Relaxed structures: amorphous Ge0.9Si0.1O1.22N0.52 on GaN

The learned potential PET-MAD made the insulator by melting and quenching. DFT then relaxed each cell, the stacks only partly.

A periodic stack with two interfaces, and hydrogen caps where the channel is cut (Ga120Ge41H18N146O62Si5), relaxed in r2SCAN:
392
Lattice="9.5674 5.5237 0 -9.5674 5.5237 0 0 0 49.9277" pbc="T T T"
Ga 4.764 2.778 0.025
Ga -4.74 2.756 0.103
Ga -0.012 5.467 0.234
Ga -1.594 8.294 0.275
N -1.651 4.636 0.631
N 1.61 4.583 0.604
N 4.831 4.644 0.592
N 0.022 7.348 0.596
N 3.203 7.343 0.642
N -3.194 7.364 0.615
N -3.119 1.829 0.655
N 0.02 1.793 0.655
N 3.177 1.854 0.665
N -7.899 4.582 0.686
N -4.766 4.61 0.657
N -1.55 10.123 0.657
Ga -3.172 1.835 2.584
Ga 0.007 1.835 2.576
Ga 3.178 1.838 2.584
Ga -7.96 4.609 2.595
Ga -4.787 4.609 2.585
Ga -1.624 4.598 2.598
Ga 1.615 4.586 2.591
Ga 4.797 4.615 2.555
Ga 7.977 4.629 2.608
Ga -3.208 7.353 2.602
Ga 0.017 7.369 2.629
Ga 3.191 7.36 2.586
N 0 0 3.237
N -4.784 2.762 3.237
N -1.595 2.762 3.237
N 1.595 2.762 3.237
N 4.784 2.762 3.237
N -6.378 5.524 3.237
N -3.189 5.524 3.237
N 0 5.524 3.237
N 3.189 5.524 3.237
N 6.378 5.524 3.237
N -1.595 8.286 3.237
N 1.595 8.286 3.237
Ga 0 0 5.194
Ga -4.784 2.762 5.194
Ga -1.595 2.762 5.194
Ga 1.595 2.762 5.194
Ga 4.784 2.762 5.194
Ga -6.378 5.524 5.194
Ga -3.189 5.524 5.194
Ga 0 5.524 5.194
Ga 3.189 5.524 5.194
Ga 6.378 5.524 5.194
Ga -1.595 8.286 5.194
Ga 1.595 8.286 5.194
N -3.189 1.841 5.835
N 0 1.841 5.835
N 3.189 1.841 5.835
N -7.973 4.603 5.835
N -4.784 4.603 5.835
N -1.595 4.603 5.835
N 1.595 4.603 5.835
N 4.784 4.603 5.835
N 7.973 4.603 5.835
N -3.189 7.365 5.835
N 0 7.365 5.835
N 3.189 7.365 5.835
Ga -3.189 1.841 7.792
Ga 0 1.841 7.792
Ga 3.189 1.841 7.792
Ga -7.973 4.603 7.792
Ga -4.784 4.603 7.792
Ga -1.595 4.603 7.792
Ga 1.595 4.603 7.792
Ga 4.784 4.603 7.792
Ga 7.973 4.603 7.792
Ga -3.189 7.365 7.792
Ga 0 7.365 7.792
Ga 3.189 7.365 7.792
N 0 0 8.432
N -4.784 2.762 8.432
N -1.595 2.762 8.432
N 1.595 2.762 8.432
N 4.784 2.762 8.432
N -6.378 5.524 8.432
N -3.189 5.524 8.432
N 0 5.524 8.432
N 3.189 5.524 8.432
N 6.378 5.524 8.432
N -1.595 8.286 8.432
N 1.595 8.286 8.432
Ga 0 0 10.389
Ga -4.784 2.762 10.389
Ga -1.595 2.762 10.389
Ga 1.595 2.762 10.389
Ga 4.784 2.762 10.389
Ga -6.378 5.524 10.389
Ga -3.189 5.524 10.389
Ga 0 5.524 10.389
Ga 3.189 5.524 10.389
Ga 6.378 5.524 10.389
Ga -1.595 8.286 10.389
Ga 1.595 8.286 10.389
N -3.189 1.841 11.029
N 0 1.841 11.029
N 3.189 1.841 11.029
N -7.973 4.603 11.029
N -4.784 4.603 11.029
N -1.595 4.603 11.029
N 1.595 4.603 11.029
N 4.784 4.603 11.029
N 7.973 4.603 11.029
N -3.189 7.365 11.029
N 0 7.365 11.029
N 3.189 7.365 11.029
H -3.189 1.841 12.049
H 0 1.841 12.049
H 3.189 1.841 12.049
H -7.973 4.603 12.049
H -1.595 4.603 12.049
H 4.784 4.603 12.049
H -3.189 7.365 12.049
H 0 7.365 12.049
H 3.189 7.365 12.049
H -3.189 1.841 16.009
H 0 1.841 16.009
H 3.189 1.841 16.009
H -7.973 4.603 16.009
H -1.595 4.603 16.009
H 4.784 4.603 16.009
H -3.189 7.365 16.009
H 0 7.365 16.009
H 3.189 7.365 16.009
N -3.189 1.841 17.029
N 0 1.841 17.029
N 3.189 1.841 17.029
N -7.973 4.603 17.029
N -4.784 4.603 17.029
N -1.595 4.603 17.029
N 1.595 4.603 17.029
N 4.784 4.603 17.029
N 7.973 4.603 17.029
N -3.189 7.365 17.029
N 0 7.365 17.029
N 3.189 7.365 17.029
Ga 0 0 17.669
Ga -4.784 2.762 17.669
Ga -1.595 2.762 17.669
Ga 1.595 2.762 17.669
Ga 4.784 2.762 17.669
Ga -6.378 5.524 17.669
Ga -3.189 5.524 17.669
Ga 0 5.524 17.669
Ga 3.189 5.524 17.669
Ga 6.378 5.524 17.669
Ga -1.595 8.286 17.669
Ga 1.595 8.286 17.669
N 0 0 19.626
N -4.784 2.762 19.626
N -1.595 2.762 19.626
N 1.595 2.762 19.626
N 4.784 2.762 19.626
N -6.378 5.524 19.626
N -3.189 5.524 19.626
N 0 5.524 19.626
N 3.189 5.524 19.626
N 6.378 5.524 19.626
N -1.595 8.286 19.626
N 1.595 8.286 19.626
Ga -3.189 1.841 20.266
Ga 0 1.841 20.266
Ga 3.189 1.841 20.266
Ga -7.973 4.603 20.266
Ga -4.784 4.603 20.266
Ga -1.595 4.603 20.266
Ga 1.595 4.603 20.266
Ga 4.784 4.603 20.266
Ga 7.973 4.603 20.266
Ga -3.189 7.365 20.266
Ga 0 7.365 20.266
Ga 3.189 7.365 20.266
N -3.189 1.841 22.223
N 0 1.841 22.223
N 3.189 1.841 22.223
N -7.973 4.603 22.223
N -4.784 4.603 22.223
N -1.595 4.603 22.223
N 1.595 4.603 22.223
N 4.784 4.603 22.223
N 7.973 4.603 22.223
N -3.189 7.365 22.223
N 0 7.365 22.223
N 3.189 7.365 22.223
Ga 0 0 22.863
Ga -4.784 2.762 22.863
Ga -1.595 2.762 22.863
Ga 1.595 2.762 22.863
Ga 4.784 2.762 22.863
Ga -6.378 5.524 22.863
Ga -3.189 5.524 22.863
Ga 0 5.524 22.863
Ga 3.189 5.524 22.863
Ga 6.378 5.524 22.863
Ga -1.595 8.286 22.863
Ga 1.595 8.286 22.863
N 0 0 24.82
N -4.784 2.762 24.82
N -1.595 2.762 24.82
N 1.595 2.762 24.82
N 4.784 2.762 24.82
N -6.378 5.524 24.82
N -3.189 5.524 24.82
N 0 5.524 24.82
N 3.189 5.524 24.82
N 6.378 5.524 24.82
N -1.595 8.286 24.82
N 1.595 8.286 24.82
Ga -1.599 4.606 25.435
Ga 7.958 4.61 25.425
Ga -0.006 7.375 25.445
Ga -3.19 1.841 25.465
Ga -0.001 1.831 25.478
Ga -4.806 4.607 25.492
Ga 1.609 4.609 25.465
Ga 4.792 4.591 25.496
Ga -6.37 7.369 25.491
Ga -3.2 7.367 25.503
Ga 3.194 7.373 25.465
Ga 1.597 10.125 25.46
N 7.902 4.613 27.331
N -3.186 1.879 27.405
N 3.186 1.873 27.432
N -1.588 4.621 27.367
N 4.804 4.578 27.432
N 1.624 4.662 27.428
N -0.05 7.394 27.417
N 3.203 7.413 27.404
N 1.57 10.096 27.382
N -0.008 1.8 27.45
N -4.87 4.638 27.463
N -3.202 7.354 27.501
Ga -0.001 5.552 27.945
Ga -4.774 2.801 28.049
Ga -1.582 2.781 28.003
Ga 1.601 2.79 28.047
Ga 1.588 8.285 28.046
Ga -1.625 8.351 27.979
Ga -0.025 10.954 28.037
Ga -3.213 5.468 28.07
Ga 6.376 5.535 28.116
Ga -6.5 5.583 28.141
Ga 3.26 5.577 28.065
Ga 4.753 2.776 28.227
O -0.446 10.185 29.666
O -1.431 3.283 29.848
O -7.243 5.695 29.831
O 3.827 5.913 29.757
O 1.455 7.936 29.825
N 1.497 2.94 29.915
N -3.317 5.244 29.944
O 0.13 5.56 29.911
O -4.33 2.687 29.953
N 6.503 5.792 29.998
N -4.672 8.018 30.097
Si 5.058 6.587 30.55
Ge 0.144 3.876 30.59
Ge -3.389 6.865 30.683
Ge 0.186 7.231 30.719
N -1.69 7.669 30.713
Ge 8.112 5.534 30.816
Ge 1.577 1.344 30.882
Ge -3.045 3.702 30.919
N -0.127 1.065 31.578
Ge 4.074 2.833 31.768
O -2.595 2.213 31.878
O 4.47 6.949 32.021
O 2.677 1.8 32.173
N -0.218 3.815 32.338
O 7.754 4.652 32.321
O -4.235 6.926 32.338
O 0.293 7.905 32.347
O 1.784 5.584 32.423
Ge -1.392 8.521 32.397
O -3.13 4.529 32.548
N 4.504 4.279 32.614
Ge -1.027 2.221 32.692
Ge 3.525 5.711 32.876
Ge -4.221 5.495 33.47
Ge 0.811 4.658 33.591
O -2.056 7.848 33.848
N -5.742 4.529 33.891
O 3.216 6.796 34.313
O -1.225 1.969 34.395
O 1.926 3.723 34.512
Ge 3.947 8.329 34.598
N -0.352 5.379 34.735
O -3.606 6.097 34.991
Ge -1.022 7.059 35.02
O 1.758 1.066 35.19
O -4.044 2.431 35.215
O 0.301 8.169 35.223
Ge -6.673 5.315 35.324
O -5.434 7.897 35.28
Ge -2.386 2.144 35.709
O 2.508 9.133 35.828
Ge 2.451 2.686 35.854
Si -4.562 6.846 36.144
Ge -0.832 4.86 36.436
Si 0.964 8.875 36.487
O -1.999 3.581 36.603
O -5.558 5.645 36.627
N -1.544 6.505 36.64
O 7.369 6.243 36.7
O 0.225 10.266 36.756
N 2.582 3.164 37.526
O -3.904 7.456 37.47
Ge 8.836 5.923 37.649
O 0.115 1.881 37.717
O 0.284 4.885 37.767
O 1.218 8.04 37.845
Ge -2.348 7.022 38.128
O -1.613 8.541 38.527
Ge 1.361 2.69 38.721
O -7.436 4.916 38.921
O 8.535 5.483 39.31
Ge 1.649 8.816 39.346
Ge -0.279 5.1 39.438
N -2.113 5.673 39.411
O -5.021 6.012 39.726
O 2.178 1.748 39.995
O 0.321 3.552 39.958
Si -6.637 5.869 40.023
Ge -1.584 9.497 39.992
O 0.843 6.316 40.093
O 3.03 8.144 40.167
Ge -3.6 5.381 40.541
O 0.197 8.795 40.557
N 6.521 4.052 40.937
N -4.095 3.767 41.228
O -6.807 5.094 41.457
Ge 0.68 7.236 41.591
Ge 3.427 8.997 41.728
O -3.221 6.598 41.91
Ge -3.287 8.509 42.288
O -0.339 6.08 42.435
O 1.97 7.934 42.516
Ge -3.569 3.475 42.936
O 4.781 3.093 43.259
Ge -1.872 6.313 43.324
N -5.37 3.464 43.424
N -1.881 8.196 43.396
O -2.55 2.113 43.54
O -2.458 4.654 43.605
Ge -1.681 2.512 45.023
Ge 4.732 3.024 45.008
Ge 3.324 8.817 44.975
N -1.531 6.441 45.225
Ge -1.737 8.271 45.227
N -0.271 3.666 45.495
O 1.85 9.561 45.504
Ge -0.11 5.449 45.597
N 3.445 4.102 45.732
O -5.25 6.917 45.686
O -3.305 8.942 45.74
N 3.997 7.322 45.854
N -0.749 1.234 45.995
N 1.302 6.359 45.976
O -2.96 2.806 46.174
O -5.043 4.23 46.169
Ge 2.978 5.88 46.206
N -0.799 9.224 46.411
Si -4.426 2.744 46.731
Ge 0.075 2.599 46.999
Ge 0.934 9.394 47.038
Ge 8.286 5.374 47.074
Ge -4.94 5.867 47.068
Ge 3.183 3.453 47.401
N 1.641 2.734 47.93
O 3.194 5.24 48.026
O 6.818 5.563 48.029
O -3.448 5.739 47.982
O 4.57 2.694 48.144
O -6.316 5.576 48.091
O 1.704 8.234 48.091
N 0.277 10.822 48.065
O -1.007 3.236 48.255
O 5.021 8.095 48.279
Ga 1.562 2.691 49.834
Ga -3.246 5.526 49.794
Ga 6.457 5.546 49.817
Ga -1.547 2.753 49.901
Ga -9.462 5.474 49.893
Ga -6.353 5.538 49.904
Ga 3.217 5.543 49.879
Ga 1.662 8.315 49.892

A periodic stack with two interfaces, and hydrogen caps where the channel is cut (Ga120Ge41H18N146O62Si5), relaxed in r2SCAN:
392
Lattice="9.5674 5.5237 0 -9.5674 5.5237 0 0 0 48.7461" pbc="T T T"
Ga -3.21 5.495 0.009
Ga 3.231 5.553 0.028
Ga -4.756 8.274 0.012
Ga -1.601 8.292 -0.002
Ga 4.811 8.244 0.056
Ga -1.557 2.751 0.166
Ga 1.66 2.787 0.166
N 1.605 4.654 0.628
N -6.339 7.323 0.637
N -3.174 7.346 0.63
N -0.034 7.352 0.644
N 3.164 7.375 0.624
N -1.521 10.144 0.567
N 1.593 10.116 0.632
N 0.054 1.835 0.657
N -4.772 4.565 0.682
N -1.589 4.601 0.671
N 4.802 4.61 0.675
N 6.424 7.322 0.659
Ga 0.007 1.828 2.621
Ga -4.784 4.601 2.612
Ga -1.595 4.612 2.618
Ga 1.594 4.622 2.608
Ga 4.787 4.605 2.607
Ga -6.363 7.352 2.606
Ga -3.186 7.363 2.595
Ga -0.007 7.365 2.598
Ga 3.18 7.368 2.598
Ga 6.379 7.353 2.617
Ga -1.58 10.134 2.562
Ga 1.59 10.128 2.582
N 0 0 3.237
N -4.784 2.762 3.237
N -1.595 2.762 3.237
N 1.595 2.762 3.237
N 4.784 2.762 3.237
N -6.378 5.524 3.237
N -3.189 5.524 3.237
N 0 5.524 3.237
N 3.189 5.524 3.237
N 6.378 5.524 3.237
N -1.595 8.286 3.237
N 1.595 8.286 3.237
Ga 0 0 5.194
Ga -4.784 2.762 5.194
Ga -1.595 2.762 5.194
Ga 1.595 2.762 5.194
Ga 4.784 2.762 5.194
Ga -6.378 5.524 5.194
Ga -3.189 5.524 5.194
Ga 0 5.524 5.194
Ga 3.189 5.524 5.194
Ga 6.378 5.524 5.194
Ga -1.595 8.286 5.194
Ga 1.595 8.286 5.194
N -3.189 1.841 5.835
N 0 1.841 5.835
N 3.189 1.841 5.835
N -7.973 4.603 5.835
N -4.784 4.603 5.835
N -1.595 4.603 5.835
N 1.595 4.603 5.835
N 4.784 4.603 5.835
N 7.973 4.603 5.835
N -3.189 7.365 5.835
N 0 7.365 5.835
N 3.189 7.365 5.835
Ga -3.189 1.841 7.792
Ga 0 1.841 7.792
Ga 3.189 1.841 7.792
Ga -7.973 4.603 7.792
Ga -4.784 4.603 7.792
Ga -1.595 4.603 7.792
Ga 1.595 4.603 7.792
Ga 4.784 4.603 7.792
Ga 7.973 4.603 7.792
Ga -3.189 7.365 7.792
Ga 0 7.365 7.792
Ga 3.189 7.365 7.792
N 0 0 8.432
N -4.784 2.762 8.432
N -1.595 2.762 8.432
N 1.595 2.762 8.432
N 4.784 2.762 8.432
N -6.378 5.524 8.432
N -3.189 5.524 8.432
N 0 5.524 8.432
N 3.189 5.524 8.432
N 6.378 5.524 8.432
N -1.595 8.286 8.432
N 1.595 8.286 8.432
Ga 0 0 10.389
Ga -4.784 2.762 10.389
Ga -1.595 2.762 10.389
Ga 1.595 2.762 10.389
Ga 4.784 2.762 10.389
Ga -6.378 5.524 10.389
Ga -3.189 5.524 10.389
Ga 0 5.524 10.389
Ga 3.189 5.524 10.389
Ga 6.378 5.524 10.389
Ga -1.595 8.286 10.389
Ga 1.595 8.286 10.389
N -3.189 1.841 11.029
N 0 1.841 11.029
N 3.189 1.841 11.029
N -7.973 4.603 11.029
N -4.784 4.603 11.029
N -1.595 4.603 11.029
N 1.595 4.603 11.029
N 4.784 4.603 11.029
N 7.973 4.603 11.029
N -3.189 7.365 11.029
N 0 7.365 11.029
N 3.189 7.365 11.029
H -3.189 1.841 12.049
H 0 1.841 12.049
H 3.189 1.841 12.049
H -7.973 4.603 12.049
H -1.595 4.603 12.049
H 4.784 4.603 12.049
H -3.189 7.365 12.049
H 0 7.365 12.049
H 3.189 7.365 12.049
H -3.189 1.841 16.009
H 0 1.841 16.009
H 3.189 1.841 16.009
H -7.973 4.603 16.009
H -1.595 4.603 16.009
H 4.784 4.603 16.009
H -3.189 7.365 16.009
H 0 7.365 16.009
H 3.189 7.365 16.009
N -3.189 1.841 17.029
N 0 1.841 17.029
N 3.189 1.841 17.029
N -7.973 4.603 17.029
N -4.784 4.603 17.029
N -1.595 4.603 17.029
N 1.595 4.603 17.029
N 4.784 4.603 17.029
N 7.973 4.603 17.029
N -3.189 7.365 17.029
N 0 7.365 17.029
N 3.189 7.365 17.029
Ga 0 0 17.669
Ga -4.784 2.762 17.669
Ga -1.595 2.762 17.669
Ga 1.595 2.762 17.669
Ga 4.784 2.762 17.669
Ga -6.378 5.524 17.669
Ga -3.189 5.524 17.669
Ga 0 5.524 17.669
Ga 3.189 5.524 17.669
Ga 6.378 5.524 17.669
Ga -1.595 8.286 17.669
Ga 1.595 8.286 17.669
N 0 0 19.626
N -4.784 2.762 19.626
N -1.595 2.762 19.626
N 1.595 2.762 19.626
N 4.784 2.762 19.626
N -6.378 5.524 19.626
N -3.189 5.524 19.626
N 0 5.524 19.626
N 3.189 5.524 19.626
N 6.378 5.524 19.626
N -1.595 8.286 19.626
N 1.595 8.286 19.626
Ga -3.189 1.841 20.266
Ga 0 1.841 20.266
Ga 3.189 1.841 20.266
Ga -7.973 4.603 20.266
Ga -4.784 4.603 20.266
Ga -1.595 4.603 20.266
Ga 1.595 4.603 20.266
Ga 4.784 4.603 20.266
Ga 7.973 4.603 20.266
Ga -3.189 7.365 20.266
Ga 0 7.365 20.266
Ga 3.189 7.365 20.266
N -3.189 1.841 22.223
N 0 1.841 22.223
N 3.189 1.841 22.223
N -7.973 4.603 22.223
N -4.784 4.603 22.223
N -1.595 4.603 22.223
N 1.595 4.603 22.223
N 4.784 4.603 22.223
N 7.973 4.603 22.223
N -3.189 7.365 22.223
N 0 7.365 22.223
N 3.189 7.365 22.223
Ga 0 0 22.863
Ga -4.784 2.762 22.863
Ga -1.595 2.762 22.863
Ga 1.595 2.762 22.863
Ga 4.784 2.762 22.863
Ga -6.378 5.524 22.863
Ga -3.189 5.524 22.863
Ga 0 5.524 22.863
Ga 3.189 5.524 22.863
Ga 6.378 5.524 22.863
Ga -1.595 8.286 22.863
Ga 1.595 8.286 22.863
N 0 0 24.82
N -4.784 2.762 24.82
N -1.595 2.762 24.82
N 1.595 2.762 24.82
N 4.784 2.762 24.82
N -6.378 5.524 24.82
N -3.189 5.524 24.82
N 0 5.524 24.82
N 3.189 5.524 24.82
N 6.378 5.524 24.82
N -1.595 8.286 24.82
N 1.595 8.286 24.82
Ga -0.01 1.86 25.445
Ga -7.96 4.611 25.4
Ga 7.967 4.605 25.438
Ga -0.006 7.366 25.413
Ga -3.189 1.841 25.484
Ga 3.184 1.838 25.462
Ga -4.792 4.596 25.453
Ga -1.592 4.604 25.453
Ga 1.598 4.61 25.454
Ga 4.773 4.601 25.512
Ga 3.195 7.349 25.461
Ga -3.191 7.37 25.458
N -7.94 4.632 27.316
N -0.025 7.391 27.348
N 3.16 1.835 27.412
N -0.056 1.896 27.395
N -4.793 4.576 27.416
N -1.598 4.632 27.42
N 1.575 4.626 27.393
N 7.965 4.617 27.404
N 3.185 7.321 27.423
N -3.184 7.374 27.453
N 6.365 7.353 27.486
N 4.756 4.583 27.553
Ga 0.047 0.042 27.882
Ga 1.581 8.314 27.891
Ga 1.56 2.779 28.01
Ga -3.206 5.514 27.969
Ga 0.002 5.563 27.998
Ga -1.582 8.309 27.994
Ga -1.62 2.807 28.12
Ga -6.402 5.531 28.068
Ga 6.374 5.508 28.089
Ga -4.82 8.235 28.114
Ga 4.756 8.253 28.058
Ga 3.118 5.504 28.188
O -9.373 5.606 29.703
O 1.383 2.874 29.808
O 0.034 5.862 29.84
N 1.483 8.435 29.757
O -2.011 3.188 29.894
O -3.468 5.427 29.938
O -4.836 7.69 29.883
N -6.216 5.343 29.996
O 6.773 5.355 29.971
O 4.366 8.159 29.966
O -1.223 8.527 29.976
O 2.898 5.334 30.056
Ge 0.212 7.45 30.529
Ge 2.828 9.247 30.54
Ge -1.094 10.339 30.455
Si -4.871 6.234 30.582
Ge 1.876 4.147 30.843
Si -2.624 4.29 30.863
Ge 4.739 7.927 31.749
O -1.676 5.196 31.789
O -3.692 3.695 31.94
Ge 6.462 5.271 31.943
O 3.122 3.359 32.08
O 8.228 5.506 32.05
N -4.666 6.522 32.236
N 3.103 8.531 32.22
O 0.333 7.459 32.261
N -3.248 9.145 32.348
N 0.846 4.024 32.37
O 5.303 6.466 32.447
Ge 4.805 2.834 32.502
Ge -0.729 4.495 33.074
Ge 1.693 7.994 33.264
O 1.643 1.181 33.426
Ge 1.879 2.923 33.427
O -1.522 3.014 33.639
O 1.047 9.46 34.016
Ge -4.76 6.232 34.051
O 2.1 6.523 34.144
N -5.276 7.993 34.269
O -0.711 5.661 34.382
Ge -7.708 5.398 34.621
N -5.95 4.986 34.65
Ge -2.35 2.615 35.133
N 1.614 3.681 35.06
O -4.115 2.758 35.2
O 7.525 6.409 35.21
Si 2.199 5.369 35.306
N -3.555 5.634 35.332
O 3.801 5.122 35.531
Ge 4.442 3.489 35.76
Ge -4.748 4.282 35.833
Ge -1.791 5.506 35.768
O 6.115 3.834 36.144
N -8.297 6.134 36.237
O -1.787 3.804 36.329
Ge 1.72 2.456 36.531
Ge 7.003 5.303 36.471
O 1.528 5.953 36.648
O 1.061 8.803 36.684
O -1.168 6.742 36.851
O 3.452 2.633 36.964
Ge 0.486 7.229 37.216
O -1.197 10.228 37.32
O -5.427 4.233 37.439
Ge 0.539 10.367 37.365
O 6.114 6.406 37.505
O 0.585 3.198 37.589
O 3.791 7.203 38.749
Ge 5.111 6.093 38.859
O 0.778 7.377 38.939
Ge -5.327 3.383 38.959
O 0.72 10.352 39.103
Ge 0.227 3.376 39.302
O 4.888 4.467 39.43
O -0.732 4.964 39.444
O -1.264 2.384 39.624
O -3.742 3.558 39.632
O 1.312 1.981 39.812
O -6.405 3.994 40.143
N 1.658 4.603 40.052
Ge 0.505 6.046 40.066
O 6.002 6.473 40.446
Ge 1.451 9.57 40.484
Ge -2.662 2.574 40.61
Ge 5.543 4.69 41.113
Ge 1.129 1.443 41.437
Ge 2.624 4.073 41.402
N 0.291 7.055 41.556
N -2.845 9.084 41.579
N 0.976 8.314 41.737
O -8.11 5.3 41.75
O 3.987 4.985 41.968
O -0.434 1.793 42.127
N 2.304 2.576 42.336
N -2.624 3.053 42.364
O -0.254 4.693 42.673
Ge -0.518 6.377 43.039
Ge -0.884 3.128 43.227
Ge -2.38 8.749 43.234
O -2.149 6.956 43.346
Ge 0.683 8.937 43.48
O -0.904 9.658 43.677
Ge -3.652 3.022 43.833
Si 2.117 2.566 44.035
N 0.441 7.268 44.336
O 5.492 6.911 44.386
O 1.864 9.735 44.446
N 0.448 2.736 44.505
O -4.783 4.186 44.452
O 6.18 3.604 44.627
O 2.999 3.823 44.592
O -2.065 3.684 44.682
O -6.966 6.757 44.791
Ge -7.602 5.375 45.751
Ge 5.169 6.515 46.108
Ge -0.045 7.314 46.072
Ge 0.313 2.187 46.203
Si 6.342 3.667 46.228
Ge -4.782 4.256 46.239
Ge -1.721 4.577 46.248
Ge 3.381 3.765 46.286
N 0.506 0.474 46.722
N 6.38 5.333 46.78
O 3.454 5.51 46.803
N -0.35 5.667 46.772
O -1.854 8.377 46.8
N 4.876 2.931 46.856
N -6.265 5.029 46.884
N -3.286 5.132 46.868
N 4.948 8.081 46.921
O 1.063 8.314 46.944
O -1.099 2.976 47.021
O 1.818 3.049 47.004
Ga -9.477 5.548 48.608
Ga -6.357 5.456 48.73
Ga -0.026 5.531 48.722
Ga 6.417 5.494 48.71
Ga 1.552 8.286 48.74
